Relaxed crystal structures

Cs5SiP3 (Pnma), relaxed in r2SCAN+rVV10:
{"group": "Pnma", "cell": {"a": 14.035, "b": 5.961, "c": 15.391}, "sites": [["Cs", "4c", 0.5469, 0.75, 0.6545], ["Cs", "4c", 0.6199, 0.75, 0.1884], ["Cs", "4c", 0.5625, 0.75, 0.9528], ["Cs", "4c", 0.7762, 0.75, 0.7965], ["Cs", "4c", 0.8543, 0.75, 1.0512], ["Si", "4c", 0.7395, 0.25, 0.9366], ["P", "4c", 0.8937, 0.25, 0.9152], ["P", "4c", 0.6933, 0.25, 1.0723], ["P", "4c", 0.6366, 0.25, 0.8292]]}

Si2P4O3F2 (C2), relaxed in r2SCAN+rVV10:
{"group": "C2", "cell": {"a": 26.101, "b": 4.794, "c": 6.484, "beta": 89.46}, "sites": [["Si", "4c", 0.0537, 0, 0.8841], ["Si", "4c", 0.0536, 0.5006, 0.6084], ["O", "2a", 0, 0.0552, 0], ["O", "2b", 0, 0.5699, 0.5], ["O", "4c", 0.0599, 0.6783, 0.8179], ["O", "4c", 0.0574, 0.1779, 0.6733], ["F", "4c", 0.097, 0.0824, 0.0384], ["F", "4c", 0.0966, 0.5724, 0.4465], ["P", "4c", 0.2095, 0.5412, 0.1255], ["P", "4c", 0.2113, 0.5368, 0.6277], ["P", "4c", 0.2113, 0.849, 0.8747], ["P", "4c", 0.2096, 0.8479, 0.378]]}

Si2P4O3F2 (C2), relaxed in r2SCAN:
{"group": "C2", "cell": {"a": 27.205, "b": 4.852, "c": 6.527, "beta": 88.82}, "sites": [["Si", "4c", 0.0512, 0, 0.881], ["Si", "4c", 0.0511, 0.5002, 0.6087], ["O", "2a", 0, 0.0571, 0], ["O", "2b", 0, 0.5644, 0.5], ["O", "4c", 0.0562, 0.6824, 0.8137], ["O", "4c", 0.0549, 0.1822, 0.6748], ["F", "4c", 0.0936, 0.0745, 0.03], ["F", "4c", 0.0935, 0.5695, 0.4505], ["P", "4c", 0.2119, 0.5018, 0.1279], ["P", "4c", 0.2125, 0.4999, 0.6287], ["P", "4c", 0.2126, 0.8058, 0.8775], ["P", "4c", 0.212, 0.8056, 0.3789]]}

Si2P4O3F2 (P21), relaxed in r2SCAN+rVV10:
{"group": "P2_1", "cell": {"a": 4.766, "b": 6.535, "c": 12.61, "beta": 90.91}, "sites": [["Si", "2a", 0.2404, 0, 0.109], ["Si", "2a", 0.762, 0.2793, 0.0995], ["O", "2a", -0.0002, 0.1432, 0.1578], ["O", "2a", 0.4962, 0.139, 0.0694], ["O", "2a", 0.1149, 0.8759, 0.008], ["F", "2a", 0.3462, 0.8444, 0.1952], ["F", "2a", 0.6705, 0.4569, 0.1753], ["P", "2a", 0.9, 0.8837, 0.4166], ["P", "2a", 0.9038, 0.3872, 0.4194], ["P", "2a", 0.5935, 0.1368, 0.416], ["P", "2a", 0.5895, 0.6343, 0.4202]]}

KSi2P3 (C2/c), relaxed in r2SCAN+rVV10:
{"group": "C2/c", "cell": {"a": 10.137, "b": 10.135, "c": 20.993, "beta": 96.94}, "sites": [["K", "8f", 0.4207, 0.3122, 0.4318], ["K", "8f", 0.1701, 0.5628, 0.4316], ["Si", "4e", 0, 0.9391, 0.25], ["Si", "4e", 0, 0.4359, 0.25], ["Si", "8f", 0.2483, 0.1875, 0.25], ["Si", "8f", 0.0312, 0.1875, 0.3747], ["Si", "8f", 0.2811, 0.9375, 0.3744], ["P", "8f", 0.1492, 0.3201, 0.3167], ["P", "8f", 0.8842, 0.0549, 0.3167], ["P", "8f", 0.3986, 0.0698, 0.3157], ["P", "8f", 0.1342, 0.8052, 0.3157], ["P", "8f", 0.1722, 0.0623, 0.4377], ["P", "8f", 0.9217, 0.3127, 0.4377]]}

Si2P6O3F2 (P2), relaxed in r2SCAN+rVV10:
{"group": "P2", "cell": {"a": 8.984, "b": 9.897, "c": 11.912, "beta": 93.15}, "sites": [["Si", "2e", 0.3402, 0, 0.0504], ["Si", "2e", 0.3335, 0.5066, 0.0379], ["Si", "2e", 0.8346, 0.2494, 0.0381], ["Si", "2e", 0.8341, 0.7574, 0.0402], ["F", "2e", 0.3573, 0.0329, 0.1792], ["F", "2e", 0.3291, 0.5438, 0.1658], ["F", "2e", 0.8343, 0.2692, 0.1688], ["F", "2e", 0.8323, 0.8055, 0.1657], ["O", "1c", 0.5, 0.0231, 0], ["O", "1c", 0.5, 0.5299, 0], ["O", "1a", 0, 0.2789, 0], ["O", "1a", 0, 0.7766, 0], ["O", "2e", 0.2151, 0.097, -0.0083], ["O", "2e", 0.2163, 0.6015, -0.0327], ["O", "2e", 0.2848, 0.8462, 0.0346], ["O", "2e", 0.2845, 0.3515, 0.0215], ["P", "2e", 0.2013, 0.0324, 0.416], ["P", "2e", 0.1999, 0.3656, 0.4097], ["P", "2e", 0.2002, 0.6991, 0.4105], ["P", "2e", 0.6987, 0.0323, 0.4072], ["P", "2e", 0.7005, 0.3658, 0.4134], ["P", "2e", 0.7003, 0.6989, 0.4126], ["P", "2e", 0.0378, 0.1983, 0.4119], ["P", "2e", 0.0367, 0.5325, 0.4111], ["P", "2e", 0.0379, 0.8663, 0.412], ["P", "2e", 0.5364, 0.1997, 0.4112], ["P", "2e", 0.5376, 0.5322, 0.412], ["P", "2e", 0.5363, 0.865, 0.411]]}

Si2P4O3F2 (P-1), relaxed in r2SCAN+rVV10:
{"group": "P-1", "cell": {"a": 4.746, "b": 6.535, "c": 24.384, "alpha": 86.41, "beta": 85.41, "gamma": 90.16}, "sites": [["Si", "2i", 0.9089, 0.8032, 0.1853], ["Si", "2i", 0.4325, 0.0844, 0.1813], ["Si", "2i", 0.482, 0.3294, 0.0729], ["Si", "2i", 0.9577, 0.6103, 0.0768], ["O", "2i", 0.6566, 0.9405, 0.2111], ["O", "2i", 0.1761, 0.9472, 0.1643], ["O", "2i", 0.806, 0.6915, 0.133], ["O", "2i", 0.7337, 0.4802, 0.0463], ["O", "2i", 0.2145, 0.4643, 0.0924], ["O", "2i", 0.5845, 0.2001, 0.1262], ["F", "2i", 0.9944, 0.6372, 0.2299], ["F", "2i", 0.317, 0.2482, 0.2216], ["F", "2i", 0.4027, 0.1783, 0.0292], ["F", "2i", 0.0675, 0.7985, 0.038], ["P", "2i", 0.5131, 0.66, 0.3472], ["P", "2i", 0.5152, 0.1623, 0.3475], ["P", "2i", 0.2043, 0.9113, 0.3464], ["P", "2i", 0.2007, 0.4101, 0.3474], ["P", "2i", 0.6658, 0.1401, 0.4331], ["P", "2i", 0.6662, 0.641, 0.4328], ["P", "2i", 0.9785, 0.391, 0.4328], ["P", "2i", 0.9795, 0.8914, 0.4319]]}

Si2P4O3F2 (P21), relaxed in r2SCAN+rVV10:
{"group": "P2_1", "cell": {"a": 4.737, "b": 6.535, "c": 35.935, "beta": 91.3}, "sites": [["Si", "2a", 0.243, 0, 0.0377], ["Si", "2a", 0.7654, 0.2827, 0.0357], ["Si", "2a", 0.7718, 0.8038, 0.2126], ["Si", "2a", 0.2928, 0.5235, 0.2101], ["Si", "2a", 0.285, 0.3045, 0.1369], ["Si", "2a", 0.7619, 0.0223, 0.1394], ["O", "2a", 1.0055, 0.1438, 0.0559], ["O", "2a", 0.5002, 0.1406, 0.0245], ["O", "2a", 0.1114, 0.8824, 0.0018], ["O", "2a", 0.533, 0.6605, 0.2303], ["O", "2a", 0.0277, 0.6647, 0.1984], ["O", "2a", 0.6398, 0.9266, 0.1773], ["O", "2a", 0.5214, 0.1593, 0.1189], ["O", "2a", 0.0267, 0.1654, 0.1502], ["O", "2a", 0.4169, 0.421, 0.1729], ["F", "2a", 0.347, 0.8387, 0.0671], ["F", "2a", 0.6749, 0.4585, 0.0625], ["F", "2a", 0.8822, 0.96, 0.2426], ["F", "2a", 0.197, 0.3502, 0.2372], ["F", "2a", 0.1829, 0.4662, 0.1075], ["F", "2a", 0.8523, 0.8443, 0.1131], ["P", "2a", 0.4576, 0.9113, 0.3219], ["P", "2a", 0.4601, 0.4088, 0.3222], ["P", "2a", 0.1481, 0.6595, 0.3214], ["P", "2a", 0.1448, 0.1606, 0.3221], ["P", "2a", 0.6556, 0.4106, 0.38], ["P", "2a", 0.6556, 0.9095, 0.3798], ["P", "2a", 0.9686, 0.1599, 0.3798], ["P", "2a", 0.9692, 0.6601, 0.3791], ["P", "2a", 0.4018, 0.1599, 0.4709], ["P", "2a", 0.4023, 0.6601, 0.471], ["P", "2a", 0.0887, 0.4102, 0.4711], ["P", "2a", 0.0886, 0.9098, 0.4711]]}

SiP3OF2 (P1), relaxed in r2SCAN+rVV10:
{"group": "P1", "cell": {"a": 4.608, "b": 9.87, "c": 12.127, "alpha": 93.83, "beta": 99.63, "gamma": 90.02}, "sites": [["Si", "1a", 0.1333, 0.9738, 0.0626], ["Si", "1a", 0.1194, 0.475, 0.0699], ["Si", "1a", 0.8717, 0.2156, 0.9414], ["Si", "1a", 0.8562, 0.7132, 0.9464], ["O", "1a", 0.0179, 0.124, 0.0399], ["O", "1a", 0.0045, 0.6253, 0.0472], ["O", "1a", 0.9807, 0.3701, 0.9679], ["O", "1a", 0.9773, 0.8665, 0.9654], ["F", "1a", 0.4765, 0.9717, 0.0663], ["F", "1a", 0.4647, 0.4742, 0.0811], ["F", "1a", 0.5268, 0.2104, 0.9317], ["F", "1a", 0.5124, 0.7125, 0.941], ["F", "1a", 0.0781, 0.9336, 0.1799], ["F", "1a", 0.0434, 0.4305, 0.1832], ["F", "1a", 0.9457, 0.1587, 0.8261], ["F", "1a", 0.9142, 0.6479, 0.8312], ["P", "1a", 0.8649, 0.9589, 0.4192], ["P", "1a", 0.8655, 0.2912, 0.4174], ["P", "1a", 0.8661, 0.6257, 0.4161], ["P", "1a", 0.545, 0.1251, 0.4178], ["P", "1a", 0.5484, 0.4586, 0.4173], ["P", "1a", 0.5463, 0.792, 0.4178], ["P", "1a", 0.1224, 0.9726, 0.5943], ["P", "1a", 0.1218, 0.3071, 0.5926], ["P", "1a", 0.1235, 0.6392, 0.5911], ["P", "1a", 0.4393, 0.1399, 0.5928], ["P", "1a", 0.443, 0.4729, 0.5924], ["P", "1a", 0.4422, 0.8061, 0.5929]]}

SiP2OF2 (P1), relaxed in r2SCAN+rVV10:
{"group": "P1", "cell": {"a": 4.612, "b": 9.912, "c": 28.248, "alpha": 89.09, "beta": 93.18, "gamma": 89.94}, "sites": [["Si", "1a", 0.113, 0.968, 0.0258], ["Si", "1a", 0.0965, 0.4685, 0.0295], ["Si", "1a", 0.8871, 0.2227, 0.9748], ["Si", "1a", 0.8712, 0.7188, 0.9771], ["Si", "1a", 0.8143, 0.8786, 0.4492], ["Si", "1a", 0.8136, 0.377, 0.4494], ["Si", "1a", 0.582, 0.1293, 0.3975], ["Si", "1a", 0.5684, 0.6281, 0.4], ["Si", "1a", 0.159, 0.0881, 0.5545], ["Si", "1a", 0.1597, 0.5895, 0.554], ["Si", "1a", 0.3913, 0.8371, 0.6061], ["Si", "1a", 0.405, 0.3387, 0.6036], ["O", "1a", 0.0038, 0.1196, 0.0159], ["O", "1a", -0.0109, 0.6206, 0.0197], ["O", "1a", 0.988, 0.3735, 0.9866], ["O", "1a", 0.9861, 0.8695, 0.9851], ["O", "1a", 0.6957, 0.0285, 0.4394], ["O", "1a", 0.6922, 0.5269, 0.4411], ["O", "1a", 0.6885, 0.2796, 0.4087], ["O", "1a", 0.681, 0.778, 0.4101], ["O", "1a", 0.2776, 0.9382, 0.5643], ["O", "1a", 0.2812, 0.4396, 0.5624], ["O", "1a", 0.2848, 0.6869, 0.5948], ["O", "1a", 0.2923, 0.1888, 0.5936], ["F", "1a", 0.4547, 0.9657, 0.0272], ["F", "1a", 0.4382, 0.4663, 0.0342], ["F", "1a", 0.5454, 0.2188, 0.9708], ["F", "1a", 0.5293, 0.7188, 0.9748], ["F", "1a", 0.0243, 0.9174, 0.0756], ["F", "1a", -0.013, 0.4136, 0.0775], ["F", "1a", 0.9949, 0.1797, 0.9258], ["F", "1a", 0.9635, 0.6653, 0.9284], ["F", "1a", 0.1548, 0.8797, 0.4481], ["F", "1a", 0.1547, 0.3793, 0.4497], ["F", "1a", 0.2408, 0.1281, 0.3926], ["F", "1a", 0.2269, 0.6277, 0.3972], ["F", "1a", 0.7429, 0.8331, 0.5007], ["F", "1a", 0.7367, 0.3258, 0.5001], ["F", "1a", 0.6917, 0.0824, 0.349], ["F", "1a", 0.6623, 0.5806, 0.3506], ["F", "1a", 0.8185, 0.0871, 0.5556], ["F", "1a", 0.8186, 0.5871, 0.5538], ["F", "1a", 0.7325, 0.8383, 0.611], ["F", "1a", 0.7464, 0.3391, 0.6064], ["F", "1a", 0.2304, 0.1336, 0.503], ["F", "1a", 0.2365, 0.6407, 0.5034], ["F", "1a", 0.2815, 0.8835, 0.6546], ["F", "1a", 0.3112, 0.3867, 0.653], ["P", "1a", 0.7379, 0.9181, 0.1769], ["P", "1a", 0.7395, 0.2506, 0.1762], ["P", "1a", 0.7404, 0.5852, 0.1756], ["P", "1a", 0.4193, 0.0846, 0.1763], ["P", "1a", 0.4232, 0.4181, 0.1762], ["P", "1a", 0.4206, 0.7515, 0.1763], ["P", "1a", 0.9442, 0.9143, 0.2509], ["P", "1a", 0.9446, 0.2489, 0.2502], ["P", "1a", 0.9467, 0.5811, 0.2496], ["P", "1a", 0.261, 0.0814, 0.2502], ["P", "1a", 0.2652, 0.4146, 0.2501], ["P", "1a", 0.2639, 0.7478, 0.2503], ["P", "1a", 0.2355, 0.0323, 0.8273], ["P", "1a", 0.2371, 0.7001, 0.8266], ["P", "1a", 0.2344, 0.3669, 0.828], ["P", "1a", 0.5559, 0.8662, 0.8272], ["P", "1a", 0.5543, 0.533, 0.8273], ["P", "1a", 0.5516, 0.1996, 0.8274], ["P", "1a", 0.0304, 0.0371, 0.7533], ["P", "1a", 0.031, 0.7024, 0.7527], ["P", "1a", 0.0283, 0.3694, 0.7541], ["P", "1a", 0.7142, 0.8698, 0.7533], ["P", "1a", 0.7109, 0.5364, 0.7533], ["P", "1a", 0.71, 0.2031, 0.7535]]}

SiOF2 (Cmcm), relaxed in r2SCAN+rVV10:
{"group": "Cmcm", "cell": {"a": 7.773, "b": 4.973, "c": 5.298}, "sites": [["Si", "4c", 0, 0.1761, 0.25], ["O", "4a", 0, 0, 0], ["F", "8g", 0.1602, 0.3695, 0.25]]}

SiP2OF2 (P1), relaxed in r2SCAN+rVV10:
{"group": "P1", "cell": {"a": 4.573, "b": 9.963, "c": 26.134, "alpha": 91.64, "beta": 93.96, "gamma": 90}, "sites": [["Si", "1a", 0.115, 0.971, 0.028], ["Si", "1a", 0.1144, 0.469, 0.0283], ["Si", "1a", 0.8614, 0.2168, 0.9732], ["Si", "1a", 0.8626, 0.7151, 0.9747], ["Si", "1a", 0.4626, 0.1953, 0.1427], ["Si", "1a", 0.4634, 0.6961, 0.1416], ["Si", "1a", 0.6988, 0.95, 0.1984], ["Si", "1a", 0.7112, 0.4522, 0.1958], ["Si", "1a", 0.278, 0.1701, 0.804], ["Si", "1a", 0.2652, 0.6732, 0.8061], ["Si", "1a", 0.5136, 0.9242, 0.8609], ["Si", "1a", 0.5137, 0.4249, 0.8591], ["O", "1a", -0.0061, 0.1175, 0.0156], ["O", "1a", -0.0056, 0.6167, 0.0175], ["O", "1a", 0.9826, 0.3655, 0.985], ["O", "1a", 0.9825, 0.864, 0.9861], ["O", "1a", 0.5799, 0.0475, 0.154], ["O", "1a", 0.5838, 0.5479, 0.1514], ["O", "1a", 0.5914, 0.7993, 0.1854], ["O", "1a", 0.5976, 0.3016, 0.1848], ["O", "1a", 0.3853, 0.0216, 0.8174], ["O", "1a", 0.3789, 0.524, 0.8166], ["O", "1a", 0.3927, 0.7747, 0.8508], ["O", "1a", 0.3969, 0.2751, 0.8481], ["F", "1a", 0.4588, 0.9729, 0.029], ["F", "1a", 0.4584, 0.4711, 0.0296], ["F", "1a", 0.5176, 0.2188, 0.9723], ["F", "1a", 0.5187, 0.7167, 0.9733], ["F", "1a", 0.0398, 0.935, 0.0838], ["F", "1a", 0.0373, 0.4282, 0.0834], ["F", "1a", 0.9364, 0.1709, 0.9176], ["F", "1a", 0.9399, 0.6674, 0.9194], ["F", "1a", 0.1188, 0.1951, 0.143], ["F", "1a", 0.1191, 0.6946, 0.1408], ["F", "1a", 0.0434, 0.9523, 0.2033], ["F", "1a", 0.0559, 0.4532, 0.1987], ["F", "1a", 0.534, 0.2327, 0.0869], ["F", "1a", 0.5388, 0.7388, 0.0866], ["F", "1a", 0.5948, -0.0005, 0.2515], ["F", "1a", 0.6218, 0.5056, 0.2493], ["F", "1a", 0.9333, 0.1716, 0.7992], ["F", "1a", 0.9205, 0.6737, 0.8032], ["F", "1a", 0.8578, 0.9226, 0.8616], ["F", "1a", 0.8575, 0.4247, 0.8589], ["F", "1a", 0.3818, 0.2104, 0.7508], ["F", "1a", 0.3547, 0.7197, 0.7527], ["F", "1a", 0.4388, 0.9741, 0.9161], ["F", "1a", 0.4415, 0.4715, 0.9147], ["P", "1a", 0.3616, 0.1668, 0.3585], ["P", "1a", 0.3602, 0.4996, 0.3594], ["P", "1a", 0.3619, 0.8324, 0.3586], ["P", "1a", 0.0421, -0.0005, 0.3583], ["P", "1a", 0.0394, 0.3331, 0.3584], ["P", "1a", 0.0396, 0.6662, 0.3584], ["P", "1a", 0.5708, 0.1721, 0.4391], ["P", "1a", 0.5705, 0.5057, 0.4397], ["P", "1a", 0.5711, 0.8392, 0.439], ["P", "1a", 0.8933, 0.0057, 0.4387], ["P", "1a", 0.8919, 0.3388, 0.4388], ["P", "1a", 0.8922, 0.6724, 0.4388], ["P", "1a", 0.4041, 0.0152, 0.5631], ["P", "1a", 0.4047, 0.3481, 0.5631], ["P", "1a", 0.4047, 0.6818, 0.5624], ["P", "1a", 0.082, 0.1818, 0.5635], ["P", "1a", 0.0836, 0.5149, 0.5633], ["P", "1a", 0.0828, 0.8485, 0.5633], ["P", "1a", 0.6132, 0.0206, 0.6436], ["P", "1a", 0.6139, 0.355, 0.6436], ["P", "1a", 0.615, 0.6876, 0.6428], ["P", "1a", 0.9332, 0.1877, 0.6439], ["P", "1a", 0.9361, 0.5213, 0.6437], ["P", "1a", 0.9354, 0.8544, 0.6438]]}

SiP2OF2 (P-1), relaxed in r2SCAN+rVV10:
{"group": "P-1", "cell": {"a": 4.814, "b": 9.854, "c": 24.258, "alpha": 96.4, "beta": 91.19, "gamma": 90.01}, "sites": [["Si", "2i", 0.257, 0.3421, 0.0001], ["Si", "2i", 0.757, 0.1579, -0.0003], ["Si", "2i", 0.2737, 0.0905, 0.1776], ["Si", "2i", 0.7731, 0.9067, 0.1758], ["Si", "2i", 0.2612, 0.5906, 0.1778], ["Si", "2i", 0.7616, 0.4068, 0.1759], ["O", "2i", 0.0125, 0.239, 0.9777], ["O", "2i", 0.5171, 0.2609, 0.022], ["O", "2i", 0.0273, -0.0106, 0.1542], ["O", "2i", 0.5315, 0.0072, 0.1998], ["O", "2i", 0.0084, 0.507, 0.2], ["O", "2i", 0.5031, 0.4898, 0.1544], ["F", "2i", 0.1474, 0.4454, 0.0487], ["F", "2i", 0.3498, 0.4269, 0.9527], ["F", "2i", 0.8598, 0.0733, 0.0472], ["F", "2i", 0.6373, 0.0542, 0.9512], ["F", "2i", 0.1618, 0.1933, 0.226], ["F", "2i", 0.3716, 0.1747, 0.1304], ["F", "2i", 0.8815, 0.8213, 0.2227], ["F", "2i", 0.6517, 0.8045, 0.127], ["F", "2i", 0.3827, 0.6938, 0.2261], ["F", "2i", 0.1528, 0.6744, 0.1304], ["F", "2i", 0.6628, 0.3209, 0.2226], ["F", "2i", 0.8726, 0.305, 0.127], ["P", "2i", 0.9369, 0.0411, 0.3467], ["P", "2i", 0.9386, 0.3749, 0.347], ["P", "2i", 0.9366, 0.7081, 0.3467], ["P", "2i", 0.6307, 0.2079, 0.3463], ["P", "2i", 0.6304, 0.541, 0.3463], ["P", "2i", 0.6287, 0.8748, 0.3466], ["P", "2i", 0.1391, 0.0649, 0.4323], ["P", "2i", 0.138, 0.398, 0.4326], ["P", "2i", 0.1374, 0.7316, 0.4324], ["P", "2i", 0.447, 0.2314, 0.4318], ["P", "2i", 0.4453, 0.5647, 0.4317], ["P", "2i", 0.4465, 0.8979, 0.432]]}
